Relaxed structures: amorphous Fe70B22Zr8

A learned potential made each cell by melting and quenching, and DFT then relaxed it at 0 K.

A cell of the glass, with its volume free (22 B, 70 Fe and 8 Zr atoms), relaxed in r2SCAN:
100
Lattice="10.3795 0 0 0 10.3795 0 0 0 10.3795" pbc="T T T"
Fe 8.893 7.44 0.041
B 3.199 3.822 0.139
Fe 9.418 4.95 0.093
Fe 6.545 4.174 0.252
Fe 9.764 0.999 0.547
Fe 4.681 2.264 0.675
B 5.785 6.085 0.794
Fe 7.084 1.364 1.057
Fe 4.125 7.218 1.136
Fe 10.26 9.045 1.084
Zr 4.557 10.005 1.182
Fe 4.419 4.676 1.429
Fe 2.243 5.535 1.426
Fe 6.542 7.936 1.473
Fe 1.7 0.884 1.684
Fe 0.205 3.235 1.652
Fe 7.828 5.891 1.702
Fe 0.109 6.548 1.824
Fe 2.537 3.125 1.943
Fe 8.152 3.345 1.862
B 8.705 7.802 2.143
Zr 2.127 8.552 2.348
B 9.093 1.565 2.524
Fe 8.263 9.89 2.451
B 10.316 0.184 2.599
B 5.6 1.366 2.561
B 9.431 4.794 2.574
Fe 5.86 3.309 2.781
Fe 5.704 5.855 2.893
Fe 3.636 1.331 3.044
Fe 4.827 7.986 3.347
Fe 3.147 6.371 3.418
Fe 6.127 10.002 3.475
Fe 1.003 4.75 3.629
Fe 10.041 8.63 3.667
Fe 7.367 1.731 3.805
Fe 9.277 6.426 3.841
Fe 7.248 7.639 3.772
B 1.017 6.812 3.858
Fe 9.392 3.186 3.992
Fe 7.561 4.777 4.02
Fe 1.502 0.039 4.072
Fe 1.399 2.398 4.093
Fe 3.831 9.76 4.324
Zr 3.727 3.841 4.405
Fe 9.597 0.83 4.493
B 6.22 3.52 4.93
B 2.999 1.282 5.004
Fe 5.142 1.696 5.162
B 3.734 7.721 5.172
Fe 7.942 9.499 5.249
Fe 5.085 6.02 5.265
Fe 1.663 8.227 5.312
Fe 2.31 5.933 5.492
B 0.064 9.599 5.472
B 6.001 10.329 5.486
B 1.644 3.968 5.651
Fe 5.719 8.293 5.939
B 6.947 4.774 6.001
Zr 9.885 5.24 5.996
Fe 7.63 6.751 5.975
Fe 0.198 2.7 6.191
Fe 1.263 0.685 6.276
Zr 7.847 2.329 6.523
Fe 9.718 7.962 6.484
Fe 2.878 2.446 6.786
Fe 5.375 3.781 6.794
Zr 3.709 9.999 6.771
B 3.821 5.059 6.927
Fe 9.291 0.023 6.981
B 1.186 6.956 7.111
B 4.95 1.887 7.301
Fe 3.364 7.157 7.262
Fe 6.232 0.132 7.544
Fe 5.695 6.219 7.512
Fe 1.843 4.957 7.633
Fe 1.264 9.092 7.645
Fe 7.695 8.356 7.928
Fe 7.706 4.697 8.05
B 2.118 0.843 8.186
Fe 10.088 3.816 8.242
Fe 9.604 6.425 8.364
Fe 0.129 1.346 8.509
Fe 3.907 3.507 8.662
B 5.771 4.545 8.747
Fe 8.032 0.739 8.919
Fe 6.193 2.45 8.911
Fe 4.061 0.946 8.99
Zr 5.047 8.427 9.073
Fe 9.787 9.314 9.139
Fe 4.041 5.711 9.512
Fe 6.971 6.394 9.539
B 5.966 0.51 9.727
Fe 8.469 2.857 9.703
Zr 1.553 7.221 9.684
Fe 1.408 4.466 9.912
Fe 1.933 9.966 9.922
Fe 2.054 2.084 9.961
B 0.105 2.846 10.013
Fe 7.478 9.422 10.345

A cell of the glass, with its volume free (22 B, 70 Fe and 8 Zr atoms), relaxed in r2SCAN:
100
Lattice="10.4327 0 0 0 10.4327 0 0 0 10.4327" pbc="T T T"
Fe 0.424 6.953 0.326
Fe 3.095 3.205 0.427
B 9.745 8.758 0.464
B 3.635 1.229 0.621
B 4.172 8.067 0.743
Fe 9.491 5.041 0.808
Fe 7.335 8.968 0.819
Fe 4.795 9.996 0.779
Fe 1.898 5.186 1.081
Fe 1.677 0.578 1.182
Fe 7.151 1.026 1.198
Fe 8.207 3.137 1.416
B 5.163 1.516 1.522
Fe 5.483 3.613 1.569
Fe 7.029 5.661 1.584
Fe 9.569 0.035 1.821
Fe 4.388 5.953 1.842
Fe 8.834 7.415 2.069
Zr 0.736 3.066 2.202
B 0.149 6.083 2.25
Fe 5.687 8.038 2.242
B 3.27 3.939 2.342
Fe 0.508 8.401 2.387
Fe 3.427 1.793 2.59
Zr 3.036 8.814 2.728
B 7.091 4.049 3.03
Fe 5.079 0.134 3.171
Fe 7.288 9.741 3.175
Fe 6.16 2.209 3.348
Fe 9.082 4.865 3.271
Fe 1.042 0.404 3.452
Zr 2.218 5.786 3.607
Fe 4.839 4.41 3.802
B 4.483 6.879 3.759
Zr 8.747 1.798 3.961
Zr 7.145 6.72 4.064
Fe 2.547 3.067 4.234
Fe 10.138 6.84 4.196
Fe 9.265 9.328 4.34
B 0.737 2.135 4.54
Fe 5.217 8.652 4.534
Fe 1.013 8.783 4.921
Fe 3.15 0.016 5.032
Fe 0.468 4.101 5.063
Fe 7.314 4.126 5.064
Fe 6.351 0.209 5.392
Fe 4.438 2.208 5.354
B 6.545 2.269 5.437
Fe 5.111 5.978 5.58
Fe 0.289 0.462 5.711
B 0.954 5.945 5.683
B 10.19 2.339 5.96
B 9.115 3.662 5.965
Fe 3.204 4.512 5.955
Fe 9.198 5.643 6.008
Zr 3.004 7.543 5.979
Fe 8.339 8.007 6.221
B 4.594 9.448 6.314
B 7.12 5.93 6.413
Fe 1.937 2.21 6.469
Fe 8.205 1.996 6.589
Fe 5.616 3.989 6.602
B 9.924 9.316 6.649
Fe 5.93 7.838 6.7
Fe 0.186 7.352 6.853
Fe 3.918 0.723 7.256
Fe 7.976 10.197 7.274
Fe 1.587 9.538 7.413
B 5.832 9.956 7.424
Fe 5.996 1.757 7.482
Fe 1.463 4.939 7.456
Fe 7.977 4.322 7.705
B 8.244 6.655 7.781
Fe 10.178 3.084 7.885
Fe 3.92 5.871 7.978
Fe 10.064 0.626 8.062
Fe 3.79 3.276 8.082
Fe 6.23 5.976 8.286
B 5.987 3.65 8.592
Fe 1.701 7.053 8.602
Fe 7.1 8.434 8.648
Fe 9.851 5.667 8.721
Fe 9.828 8.536 8.712
Zr 4.111 8.688 8.737
Zr 2.029 1.337 9.125
Fe 7.859 2.094 9.08
Fe 6.223 0.082 9.376
B 2.718 4.827 9.36
B 9.145 3.76 9.586
Fe 0.88 4.006 9.726
Fe 8.591 10.299 9.844
Fe 5.262 2.168 9.91
Fe 7.224 4.488 10.033
Fe 4.757 4.771 10.006
Fe 8.347 6.98 10.063
B 0.19 10.291 10.19
Fe 1.744 8.895 10.33
Fe 9.926 1.906 10.407
Fe 3.111 6.687 10.374
Fe 5.816 7.097 10.379

A cell of the glass, with its volume free (22 B, 70 Fe and 8 Zr atoms), relaxed in r2SCAN:
100
Lattice="10.3943 0 0 0 10.3943 0 0 0 10.3943" pbc="T T T"
B 0.337 5.044 0.056
B 2.717 9.777 0.088
Fe 5.575 3.806 0.476
Fe 8.114 2.39 0.588
Fe 8.267 8.067 0.574
Zr 8.32 5.181 0.724
Fe 2.391 5.446 0.699
Fe 5.886 6.513 0.701
Fe 4.056 8.021 0.69
Fe 4.581 0.237 0.866
B 9.728 0.884 0.861
Fe 1.399 0.624 1.039
Fe 0.26 7.06 1.012
Fe 10.32 3.014 1.084
Fe 1.973 8.822 1.754
Fe 7.884 0.253 1.88
Fe 6.03 8.94 1.884
Fe 9.893 9.358 1.943
Zr 2.709 2.629 1.958
Fe 4.302 5.061 2.074
B 7.119 7.071 2.217
Fe 0.486 4.981 2.258
Zr 5.892 1.921 2.444
Fe 2.543 6.724 2.604
B 7.969 8.626 2.637
Fe 9.94 1.318 2.843
Fe 8.46 3.128 2.996
Fe 3.898 9.873 3.002
Fe 9.046 6.73 3.135
Fe 4.9 7.304 3.225
B 2.404 4.715 3.4
Fe 1.442 0.016 3.523
Fe 0.59 8.057 3.63
Zr 6.494 4.969 3.749
Fe 0.727 3.252 3.867
B 8.095 1.257 4.011
B 9.521 4.749 3.99
Fe 6.546 10.036 3.954
Fe 3.922 3.355 4.103
Fe 7.037 7.582 4.241
Fe 9.007 9.601 4.182
Fe 0.933 5.869 4.385
Fe 2.806 8.188 4.468
Fe 3.644 5.829 4.839
Fe 4.592 1.114 4.895
Fe 6.555 2.423 5.022
B 3.05 10.109 4.967
Fe 2.202 1.663 5.091
Fe 10.027 1.079 5.272
Fe 4.957 8.923 5.359
Fe 8.747 3.129 5.486
B 0.009 4.444 5.589
B 1.228 7.611 5.632
Fe 9.597 7.676 5.628
Fe 8.552 5.612 5.694
B 0.451 2.79 5.94
Fe 2.19 3.987 5.851
Fe 1.139 9.692 5.93
Fe 7.573 0.492 6.006
Fe 4.824 3.811 6.144
B 6.956 4.111 6.25
Fe 7.498 8.477 6.218
B 9.392 9.62 6.312
Fe 1.092 5.904 6.744
B 3.511 2.331 6.807
Zr 5.831 6.359 6.766
Fe 3.394 0.215 6.91
B 3.508 5.436 7.007
Fe 5.465 1.309 7.278
Zr 3.114 7.826 7.269
Fe 1.482 1.802 7.409
B 8.544 6.857 7.405
Fe 9.436 0.847 7.623
Fe 5.766 9.211 7.583
Fe 7.521 2.45 7.735
Fe 0.375 8.104 7.67
Fe 7.747 4.931 7.944
Fe 2.839 3.918 8.102
Zr 10.077 3.893 8.127
B 7.189 0.32 8.155
Fe 8.544 8.899 8.259
Fe 5.258 3.679 8.449
Fe 1.689 10.019 8.525
Fe 1.671 5.811 8.905
Fe 7.136 7.089 9.043
B 5.143 7.753 9.082
Fe 4.085 9.524 9.087
Fe 9.704 6.639 9.21
Zr 3.463 1.641 9.368
Fe 4.271 5.845 9.356
Fe 0.298 1.495 9.521
B 7.167 3.574 9.478
B 6.388 5.182 9.466
Fe 6.219 1.506 9.725
Fe 8.42 0.334 9.788
Fe 1.992 7.887 9.816
Fe 6.383 9.298 9.942
Fe 1.594 3.437 10.018
Fe 10.347 9.274 10
B 3.641 3.99 10.192
